Relaxed structures from a DFT study of rutile TiO2 with 2 Y for Ti and 1 O vacancy in 8 formula units; lowest arrangement found, (110) film at 0% biaxial strain

They can include metastable forms, forms that only their symmetry keeps from distorting, and reference structures, such as a clean host or a free molecule. Many lattices were held, and may come from another functional. Learned potentials proposed many of the starting structures, and made any amorphous part.

A crystal, started in the rutile structure (Ti6Y2O15), relaxed in r2SCAN+rVV10 while clamped as a (110) film:
{"group": "Imm2", "cell": {"a": 6.345, "b": 12.57, "c": 7.061}, "sites": [["O", "2a", 0, 0, 0.312], ["O", "2a", 0, 0, 0.683], ["O", "2b", 0, 0.5, 0.3211], ["O", "4d", 0, 0.2436, 0.6613], ["O", "4d", 0, 0.2504, 0.3072], ["O", "8e", 0.1999, 0.3926, 0.995], ["O", "8e", 0.2136, 0.1088, 0.0165], ["Ti", "2a", 0, 0, 0.0585], ["Ti", "2b", 0, 0.5, 0.064], ["Ti", "4d", 0, 0.1158, 0.5178], ["Ti", "4d", 0, 0.3573, 0.469], ["Y", "4d", 0, 0.2499, 0.9776]]}

A crystal, started in the rutile structure (Ti6Y2O15), relaxed in LDA while clamped as a (110) film:
{"group": "Imm2", "cell": {"a": 6.303, "b": 12.422, "c": 6.984}, "sites": [["O", "2a", 0, 0, 0.3125], ["O", "2a", 0, 0, 0.6837], ["O", "2b", 0, 0.5, 0.3254], ["O", "4d", 0, 0.245, 0.6616], ["O", "4d", 0, 0.2477, 0.3067], ["O", "8e", 0.1997, 0.3927, 0.9971], ["O", "8e", 0.2132, 0.1089, 0.0142], ["Ti", "2a", 0, 0, 0.0558], ["Ti", "2b", 0, 0.5, 0.0666], ["Ti", "4d", 0, 0.116, 0.5167], ["Ti", "4d", 0, 0.3565, 0.468], ["Y", "4d", 0, 0.25, 0.9775]]}

A crystal, started in the rutile structure (Ti6Y2O15), loosely relaxed in PBEsol while clamped as a (110) film:
{"group": "Imm2", "cell": {"a": 6.347, "b": 12.506, "c": 7.088}, "sites": [["O", "2a", 0, 0, 0.3185], ["O", "2b", 0, 0.5, 0.308], ["O", "2b", 0, 0.5, 0.6756], ["O", "4d", 0, 0.2505, 0.3018], ["O", "4d", 0, 0.2554, 0.6562], ["O", "8e", 0.1995, 0.1075, 0.9921], ["O", "8e", 0.213, 0.391, 0.0104], ["Ti", "2a", 0, 0, 0.062], ["Ti", "2b", 0, 0.5, 0.0552], ["Ti", "4d", 0, 0.1433, 0.463], ["Ti", "4d", 0, 0.3839, 0.5126], ["Y", "4d", 0, 0.2501, 0.9712]]}
